Relaxed point defects in NaBC (P63/mmc)

Each is one defect in a periodic cell, named by the atoms that it adds and removes. Nearby atoms may have rearranged, and its site needn't be the most stable one. Unless it was free, the lattice is the bulk crystal's, which may come from another functional.

Na in place of one C atom (B24C23Na25, charge +3), loosely relaxed in r2SCAN+rVV10:
72
Lattice="-8.4152 -4.8585 0 0 -9.7171 0 -5.6102 0 8.2764" pbc="T T T"
Na -7.023 -12.175 0.034
Na -4.252 -12.142 0.044
Na -5.6 -9.717 0.041
Na -6.996 -7.299 0.03
Na -4.229 -7.275 0.032
Na -2.819 -4.897 0.026
Na -8.417 -4.846 0.042
Na -8.373 -9.756 0.124
Na -1.4 -7.283 0.051
Na -5.626 -4.875 0.05
Na -1.354 -2.405 0.129
Na -2.813 -9.652 0.155
C -5.605 -11.338 2.041
C -5.607 -6.486 2.049
C -1.402 -4.054 2.044
B -5.595 -3.241 2.045
B -2.802 -3.24 2.046
B -8.414 -12.955 2.078
C -8.413 -11.337 2.071
B -6.998 -10.52 2.051
B -4.203 -10.526 2.063
C -7.008 -8.904 2.052
C -4.206 -8.907 2.066
C -1.399 -8.91 2.062
B -8.408 -8.089 2.055
B -5.599 -8.096 2.056
B -2.799 -8.092 2.064
C -8.406 -6.477 2.062
C -2.809 -6.482 2.054
B -9.809 -5.664 2.065
B -7.002 -5.665 2.054
B -4.201 -5.669 2.051
B -1.403 -5.669 2.055
C -7.009 -4.052 2.062
C -4.203 -4.053 2.053
C -2.805 -1.62 2.053
Na -6.932 -12.113 3.955
Na -8.428 -9.658 3.971
Na -5.568 -4.899 3.99
Na -9.883 -12.135 4.052
Na -5.608 -9.706 4.076
Na -2.813 -9.728 4.07
Na -9.842 -7.286 4.074
Na -7.008 -7.286 4.071
Na -4.216 -7.312 4.08
Na -8.423 -4.917 4.073
Na -2.806 -4.86 4.069
Na -4.197 -2.441 4.073
Na -8.116 -2.957 6.109
C -11.286 -13.003 6.2
B -11.268 -11.378 6.199
B -8.462 -10.605 6.212
C -9.9 -10.468 6.195
C -7.009 -10.491 6.194
B -12.606 -8.973 6.193
B -4.279 -8.955 6.195
B -7.041 -8.857 6.193
B -9.874 -8.848 6.193
C -11.267 -8.108 6.192
C -8.448 -8.077 6.193
C -5.627 -8.128 6.195
B -5.583 -6.563 6.193
B -11.288 -6.538 6.19
B -8.467 -6.512 6.194
C -6.998 -5.778 6.194
C -9.89 -5.72 6.193
C -4.202 -5.716 6.196
B -6.527 -4.404 6.207
B -10.06 -4.206 6.207
C -5.6 -3.259 6.196
B -5.621 -1.633 6.196
C -4.259 -0.847 6.194

Na in place of one C atom (B24C23Na25, charge +5), loosely relaxed in r2SCAN+rVV10:
72
Lattice="-8.4152 -4.8585 0 0 -9.7171 0 -5.6102 0 8.2764" pbc="T T T"
Na -7.034 -12.161 0.08
Na -4.299 -12.096 0.108
Na -5.605 -9.698 0.061
Na -6.994 -7.298 0.057
Na -4.229 -7.295 0.058
Na -1.38 -7.296 0.079
Na -2.8 -4.963 0.107
Na -8.418 -4.838 0.079
Na -1.309 -2.374 0.111
Na -8.354 -9.755 0.152
Na -2.803 -9.642 0.154
Na -5.668 -4.891 0.154
B -4.215 -10.519 2.039
B -8.404 -8.086 2.039
B -4.203 -5.675 2.041
C -4.199 -4.053 2.014
C -1.396 -4.052 2.007
B -2.796 -3.234 1.992
C -2.809 -1.614 2.005
C -9.819 -13.767 2.095
B -8.416 -12.951 2.115
C -8.408 -11.333 2.103
C -5.61 -11.342 2.055
B -6.995 -10.517 2.069
C -7.009 -8.903 2.057
C -4.208 -8.905 2.056
B -5.602 -8.098 2.059
B -2.805 -8.085 2.066
C -8.407 -6.476 2.059
C -5.607 -6.491 2.057
C -2.807 -6.479 2.055
B -7.002 -5.671 2.07
B -1.394 -5.666 2.054
C -7.013 -4.051 2.104
B -5.601 -3.242 2.056
B -1.396 -0.806 2.052
Na -9.901 -12.094 4.005
Na -6.922 -12.095 3.999
Na -2.861 -9.754 3.951
Na -8.417 -9.637 3.956
Na -9.842 -7.302 4.025
Na -8.416 -4.955 4.007
Na -5.538 -4.897 3.955
Na -2.799 -4.834 4.028
Na -4.186 -2.443 4.028
Na -5.61 -9.703 4.056
Na -6.993 -7.293 4.055
Na -4.219 -7.299 4.057
C -11.264 -12.935 6.198
B -11.245 -11.327 6.195
B -8.42 -10.653 6.195
C -12.597 -10.547 6.195
C -9.86 -10.495 6.19
C -6.982 -10.512 6.196
B -12.568 -8.951 6.186
B -4.279 -8.95 6.201
B -9.827 -8.84 6.186
B -7.023 -8.839 6.2
C -11.227 -8.102 6.177
C -8.42 -8.064 6.193
C -5.619 -8.1 6.209
B -11.29 -6.519 6.185
B -8.42 -6.506 6.19
B -5.558 -6.519 6.202
C -9.824 -5.714 6.186
C -7.008 -5.719 6.195
B -10.414 -4.392 6.19
B -6.425 -4.392 6.188
Na -8.411 -3.232 6.212
C -5.583 -3.215 6.189
B -5.598 -1.612 6.193
C -4.242 -0.83 6.194

Na in place of one C atom (B24C23Na25, charge +2, atomic moments summing to 0.4 μB), loosely relaxed in r2SCAN+rVV10:
72
Lattice="-8.4152 -4.8585 0 0 -9.7171 0 -5.6102 0 8.2764" pbc="T T T"
Na -8.413 -14.558 0.023
Na -7.014 -12.132 0.021
Na -8.378 -9.709 0.046
Na -5.598 -9.701 0.011
Na -2.78 -9.694 0.038
Na -6.996 -7.293 0.024
Na -4.192 -7.292 0.018
Na -1.375 -7.284 0.015
Na -1.345 -2.4 0.006
Na -4.232 -12.085 0.088
Na -2.755 -4.912 0.096
Na -5.639 -4.877 0.197
C -8.4 -11.325 2.048
B -4.198 -10.514 2.04
C -4.199 -8.897 2.035
B -2.787 -8.083 2.042
C -2.796 -1.618 2.045
B -1.385 -0.806 2.043
C -9.801 -13.76 2.052
B -8.395 -12.94 2.062
C -5.599 -11.331 2.055
B -9.794 -10.513 2.058
B -6.993 -10.517 2.054
C -9.798 -8.902 2.064
C -7.001 -8.903 2.054
B -8.396 -8.085 2.056
B -5.597 -8.09 2.054
C -8.402 -6.473 2.053
C -5.595 -6.479 2.073
C -2.793 -6.474 2.057
B -6.997 -5.667 2.07
B -4.185 -5.661 2.069
C -7.005 -4.045 2.067
C -4.193 -4.041 2.058
B -5.598 -3.226 2.067
B -2.781 -3.23 2.051
Na -2.837 -9.73 3.91
Na -9.836 -12.074 4.024
Na -8.38 -4.91 4.027
Na -6.958 -12.108 4.106
Na -8.382 -9.688 4.067
Na -5.61 -9.707 4.079
Na -9.804 -7.294 4.087
Na -6.989 -7.285 4.101
Na -4.207 -7.279 4.09
Na -5.575 -4.847 4.071
Na -2.787 -4.835 4.101
Na -4.196 -2.433 4.083
C -11.307 -12.939 6.192
B -11.21 -11.32 6.193
B -8.332 -11.039 6.19
C -12.593 -10.521 6.193
C -9.784 -10.517 6.192
C -6.943 -10.462 6.193
B -12.568 -8.923 6.193
B -9.795 -8.884 6.194
B -6.999 -8.853 6.194
B -4.284 -8.889 6.19
C -11.199 -8.121 6.196
C -8.397 -8.072 6.194
C -5.616 -8.064 6.189
B -11.246 -6.558 6.193
B -8.398 -6.474 6.194
B -5.575 -6.477 6.192
C -9.856 -5.751 6.193
C -12.599 -5.653 6.192
C -6.985 -5.644 6.194
B -10.711 -4.56 6.193
B -6.71 -4.128 6.196
Na -8.912 -3.529 6.194
C -5.521 -3.208 6.195
B -5.559 -1.589 6.193

Na in place of one C atom (B24C23Na25, charge +4, atomic moments summing to 0.5 μB), loosely relaxed in r2SCAN+rVV10:
72
Lattice="-8.4152 -4.8585 0 0 -9.7171 0 -5.6102 0 8.2764" pbc="T T T"
Na -6.997 -7.299 0.045
Na -4.227 -7.29 0.047
Na -7.024 -12.16 0.06
Na -4.281 -12.111 0.099
Na -8.364 -9.75 0.131
Na -5.603 -9.702 0.051
Na -2.806 -9.654 0.137
Na -1.387 -7.29 0.06
Na -5.653 -4.884 0.122
Na -2.803 -4.94 0.096
Na -8.417 -4.844 0.058
Na -1.326 -2.383 0.107
B -4.209 -10.521 2.048
B -8.404 -8.089 2.047
B -4.2 -5.673 2.049
C -4.203 -4.053 2.04
C -1.398 -4.049 2.028
B -2.801 -3.237 2.021
C -2.806 -1.617 2.029
B -8.412 -12.953 2.084
C -8.411 -11.336 2.078
C -5.609 -11.338 2.054
B -6.999 -10.522 2.062
C -7.007 -8.906 2.055
C -4.209 -8.905 2.056
C -1.401 -8.905 2.067
B -5.602 -8.094 2.056
B -2.803 -8.088 2.059
C -8.411 -6.478 2.058
C -5.607 -6.485 2.055
C -2.804 -6.48 2.054
B -7.006 -5.672 2.062
B -1.394 -5.664 2.054
C -7.011 -4.054 2.078
B -5.603 -3.24 2.057
B -1.397 -0.803 2.052
Na -9.88 -12.104 4.017
Na -6.94 -12.109 4.008
Na -8.417 -9.652 3.975
Na -2.845 -9.739 3.984
Na -9.841 -7.29 4.048
Na -8.421 -4.933 4.022
Na -5.557 -4.894 3.98
Na -5.612 -9.707 4.064
Na -7 -7.288 4.063
Na -4.214 -7.299 4.065
Na -2.799 -4.843 4.051
Na -4.199 -2.441 4.055
C -11.277 -12.952 6.196
B -11.246 -11.334 6.194
B -8.423 -10.697 6.19
C -12.6 -10.553 6.194
C -9.864 -10.477 6.194
C -6.983 -10.497 6.196
B -12.577 -8.955 6.192
B -4.278 -8.948 6.197
B -9.84 -8.842 6.19
B -7.027 -8.846 6.196
C -11.236 -8.098 6.185
C -8.425 -8.065 6.191
C -5.616 -8.11 6.199
B -11.288 -6.527 6.187
B -8.424 -6.503 6.189
B -5.564 -6.536 6.196
C -9.846 -5.723 6.188
C -6.99 -5.734 6.194
B -6.485 -4.365 6.185
B -10.309 -4.334 6.187
Na -8.37 -3.191 6.22
C -5.572 -3.228 6.195
B -5.601 -1.617 6.193
C -4.244 -0.832 6.191

C in place of one B atom (B55C57Na56, charge +1), relaxed in r2SCAN+rVV10:
168
Lattice="9.8178 7.2878 0 0 9.7171 -8.2764 0 9.7171 8.2764" pbc="T T T"
C 0.001 8.108 -6.207
B 1.372 8.924 -6.207
C 4.179 10.536 -6.207
C 1.336 10.571 -6.208
C 0.002 11.34 -6.207
B 2.782 11.362 -6.208
C 2.805 12.959 -6.207
C 5.614 12.966 -6.207
B 4.219 13.773 -6.207
B 7.023 13.778 -6.207
C 7.035 15.409 -6.207
B 5.628 16.203 -6.207
B 8.447 16.211 -6.207
C 8.488 17.857 -6.208
Na 1.4 7.284 -4.13
Na 2.809 9.716 -4.123
Na 5.601 9.718 -4.135
Na 4.212 12.148 -4.125
Na 7.008 12.145 -4.135
Na 9.811 12.139 -4.136
Na 1.403 12.151 -4.105
Na 0 14.584 -4.124
Na 2.81 14.579 -4.128
Na 5.614 14.577 -4.125
Na 8.415 14.572 -4.127
Na 4.215 17.004 -4.132
Na 7.011 17.002 -4.119
Na 9.816 17.005 -4.105
Na 8.415 19.432 -4.106
B -0.001 3.241 -2.07
C 1.401 4.049 -2.07
B 1.402 5.669 -2.07
B 4.207 5.668 -2.071
C 2.804 6.477 -2.07
B 0 8.096 -2.066
B 2.806 8.097 -2.069
B 5.61 8.097 -2.072
C 1.402 8.906 -2.069
C 4.207 8.906 -2.07
C 7.01 8.906 -2.071
B 1.404 10.526 -2.068
B 4.208 10.526 -2.068
B 7.012 10.527 -2.071
C 2.804 11.336 -2.068
C 5.608 11.336 -2.068
C 8.413 11.337 -2.069
B -0.001 12.957 -2.068
B 2.805 12.957 -2.067
B 5.61 12.956 -2.067
B 8.415 12.956 -2.069
C 1.401 13.766 -2.068
C 4.206 13.765 -2.068
C 7.011 13.765 -2.067
C 9.816 13.766 -2.069
B 1.402 15.386 -2.068
B 4.207 15.385 -2.067
B 7.012 15.384 -2.065
C 2.804 16.194 -2.068
C 5.608 16.194 -2.066
C 8.413 16.194 -2.066
B 2.806 17.814 -2.069
B 5.609 17.813 -2.066
B 8.413 17.813 -2.066
C 4.207 18.623 -2.069
C 7.01 18.623 -2.067
C 9.816 18.624 -2.073
B 7.012 20.244 -2.067
C 5.608 21.053 -2.07
C 8.413 21.054 -2.069
B 8.415 22.673 -2.069
C 9.816 23.483 -2.069
Na 1.404 2.435 -0.033
Na 0.001 4.867 -0.014
Na 2.81 4.862 -0.01
Na 5.614 4.86 -0.014
Na 1.407 7.287 -0.003
Na 4.215 7.287 -0.007
Na 7.01 7.286 -0.019
Na 2.808 9.713 -0.002
Na 5.607 9.718 -0.012
Na 8.415 9.715 -0.032
Na 1.399 12.14 -0.001
Na 4.205 12.144 -0.006
Na 7.01 12.145 -0.009
Na 2.804 14.574 -0.003
Na 5.601 14.574 0
Na 8.41 14.57 0
Na 1.4 17.001 -0.009
Na 4.206 17.003 -0.005
Na 7.004 17 0.001
Na 9.813 16.998 0.001
Na 2.809 19.433 -0.016
Na 5.601 19.435 -0.003
Na 8.407 19.428 0.001
Na 4.212 21.865 -0.013
Na 7.007 21.862 -0.003
Na 9.812 21.856 -0.002
Na 8.415 24.289 -0.011
C 0.001 3.161 2.069
B 1.41 4.019 2.07
C 1.401 5.641 2.069
C 4.221 5.67 2.069
B 0.003 6.461 2.069
B 2.812 6.466 2.069
C 0.003 8.083 2.069
C 2.816 8.087 2.069
C 5.642 8.101 2.069
B 1.406 8.897 2.069
B 4.221 8.906 2.069
B 7.04 8.927 2.069
C 1.399 10.52 2.069
C 4.213 10.524 2.069
C 7.021 10.522 2.069
B 2.8 11.33 2.069
B 5.606 11.336 2.069
B 8.411 11.307 2.069
C 8.427 12.929 2.069
C 2.803 12.953 2.069
C 5.61 12.95 2.069
B 1.398 13.763 2.069
B 4.2 13.766 2.069
B 7.013 13.751 2.069
C 1.396 15.389 2.069
C 4.196 15.39 2.069
C 7.01 15.376 2.069
B 2.789 16.205 2.069
B 5.599 16.193 2.069
B 8.411 16.185 2.069
C 2.783 17.839 2.069
C 5.596 17.818 2.069
C 8.408 17.809 2.069
B 4.19 18.633 2.069
B 7.001 18.623 2.069
B 9.81 18.621 2.069
C 7 20.246 2.069
C 9.812 20.244 2.069
B 5.597 21.062 2.069
B 8.406 21.054 2.069
C 8.416 22.679 2.069
B 9.815 23.482 2.069
Na 1.407 7.287 4.141
Na 2.808 9.714 4.14
Na 1.399 12.14 4.139
Na 4.205 12.145 4.143
Na 7.01 12.145 4.147
Na 2.804 14.574 4.141
Na 5.601 14.574 4.139
Na 8.41 14.57 4.139
Na 4.206 17.003 4.142
Na 7.004 17 4.137
Na 9.813 16.997 4.137
Na 8.407 19.428 4.137
Na 5.607 9.718 4.15
B 0 8.096 6.205
C 1.402 8.906 6.207
B 1.404 10.526 6.206
B 4.208 10.526 6.207
C 2.805 11.336 6.207
B 2.805 12.957 6.205
B 5.61 12.956 6.205
C 4.206 13.765 6.206
C 7.011 13.765 6.205
B 7.012 15.384 6.204
C 5.608 16.194 6.204
C 8.413 16.194 6.205
B 8.413 17.813 6.205
C 9.816 18.624 6.211
Na -0.001 9.717 8.243

One Na vacancy (B56C56Na55, charge -1), relaxed in r2SCAN+rVV10:
167
Lattice="9.8178 7.2878 0 0 9.7171 -8.2764 0 9.7171 8.2764" pbc="T T T"
B 1.387 8.917 -6.165
C 4.206 10.527 -6.204
B 2.797 11.331 -6.185
C 2.802 12.953 -6.204
C 5.611 12.959 -6.208
B 4.205 13.763 -6.21
B 7.017 13.771 -6.208
C 7.018 15.389 -6.2
B 5.616 16.196 -6.21
B 8.429 16.202 -6.166
B 9.816 18.607 -6.165
C 0.002 8.101 -6.14
C 1.4 10.527 -6.139
C 8.418 17.811 -6.138
Na 0 4.859 -4.138
Na 1.408 7.288 -4.125
Na 0 9.717 -4.106
Na 2.807 9.716 -4.123
Na 5.603 9.716 -4.138
Na 4.209 12.144 -4.135
Na 7.008 12.143 -4.139
Na 1.401 12.152 -4.123
Na 2.805 14.576 -4.141
Na 5.604 14.577 -4.142
Na 8.411 14.572 -4.125
Na 4.212 17.004 -4.145
Na 7.009 17.003 -4.123
Na 8.415 19.437 -4.122
B 0.003 3.229 -2.09
C 1.403 4.046 -2.073
B 1.405 5.665 -2.066
B 4.212 5.667 -2.067
C -0.001 6.474 -2.063
C 2.807 6.476 -2.064
B 0.001 8.095 -2.057
B 2.809 8.096 -2.06
B 5.62 8.095 -2.067
C 1.402 8.906 -2.054
C 4.211 8.906 -2.063
C 7.019 8.903 -2.076
B 1.403 10.527 -2.054
B 4.21 10.525 -2.061
B 7.02 10.521 -2.068
C 2.804 11.337 -2.058
C 5.61 11.333 -2.065
C 8.417 11.332 -2.072
B 0 12.959 -2.058
B 2.805 12.958 -2.062
B 5.612 12.953 -2.065
B 8.416 12.951 -2.066
C 1.4 13.769 -2.062
C 4.206 13.765 -2.066
C 7.011 13.764 -2.065
B 1.401 15.394 -2.068
B 4.205 15.387 -2.069
B 7.011 15.385 -2.062
C 0 16.203 -2.076
C 2.802 16.198 -2.075
C 5.606 16.195 -2.067
C 8.413 16.193 -2.055
B 2.797 17.821 -2.092
B 5.608 17.817 -2.065
B 8.414 17.815 -2.055
C 4.204 18.625 -2.072
C 7.011 18.626 -2.058
C 9.816 18.625 -2.053
B 7.012 20.248 -2.06
C 5.608 21.055 -2.064
C 8.415 21.056 -2.062
B 8.418 22.681 -2.066
Na 1.33 2.293 0
Na 0.003 4.824 -0.004
Na 2.799 4.834 -0.001
Na 5.629 4.87 -0.003
Na 1.408 7.277 -0.001
Na 4.241 7.282 0
Na 7.182 7.289 0
Na 8.505 9.571 0.001
Na 0 9.717 0
Na 2.819 9.716 0.001
Na 5.642 9.702 0.004
Na 4.218 12.149 0.001
Na 7.03 12.111 0
Na 1.408 12.157 0.001
Na 2.788 14.611 0
Na 5.6 14.574 -0.001
Na 8.41 14.565 -0.001
Na 4.176 17.02 -0.004
Na 7 17.006 -0.001
Na 1.313 17.152 -0.001
Na 2.636 19.433 0
Na 5.577 19.44 0
Na 8.411 19.446 0.001
Na 4.188 21.852 0.003
Na 7.02 21.887 0.001
Na 9.815 21.897 0.004
Na 8.489 24.429 0
C 0.002 3.231 2.076
B 1.401 4.042 2.066
C 1.403 5.666 2.062
C 4.21 5.666 2.064
B 0 6.475 2.058
B 2.807 6.475 2.06
C 0.002 8.097 2.053
C 2.808 8.096 2.059
C 5.615 8.097 2.072
B 1.404 8.907 2.055
B 4.211 8.904 2.065
B 7.021 8.902 2.092
C 1.405 10.528 2.055
C 4.212 10.526 2.067
C 7.016 10.525 2.075
B 0 11.339 2.057
B 2.807 11.337 2.062
B 5.613 11.335 2.069
B 8.418 11.328 2.068
C 0.002 12.959 2.062
C 2.807 12.958 2.065
C 5.613 12.957 2.066
C 8.418 12.953 2.062
B 1.403 13.771 2.066
B 4.207 13.768 2.065
B 7.014 13.764 2.062
C 1.402 15.391 2.072
C 4.208 15.389 2.065
C 7.014 15.385 2.058
B 2.799 16.201 2.068
B 5.609 16.197 2.061
B 8.415 16.195 2.054
C 2.799 17.818 2.076
C 5.608 17.817 2.063
C 8.416 17.816 2.054
B 4.198 18.627 2.067
B 7.01 18.626 2.06
C 7.01 20.246 2.064
B 5.607 21.056 2.067
B 8.413 21.056 2.066
C 8.416 22.676 2.073
B 9.815 23.493 2.091
Na 0.001 4.859 4.138
Na 1.403 7.285 4.122
Na 0 9.717 4.106
Na 2.81 9.719 4.123
Na 5.607 9.718 4.146
Na 4.214 12.146 4.141
Na 7.013 12.146 4.141
Na 1.408 12.15 4.125
Na 2.811 14.579 4.139
Na 5.609 14.578 4.134
Na 8.417 14.57 4.123
Na 4.215 17.006 4.138
Na 7.011 17.007 4.122
Na 8.411 19.434 4.124
C 1.4 8.909 6.138
C 0 11.333 6.14
C 8.418 16.196 6.139
B 0.001 8.115 6.166
B 1.39 10.519 6.166
B 4.202 10.526 6.21
C 2.8 11.333 6.2
B 2.802 12.951 6.208
B 5.613 12.958 6.21
C 4.208 13.763 6.208
C 7.015 13.769 6.204
B 7.022 15.39 6.185
C 5.614 16.195 6.203
B 8.432 17.806 6.166
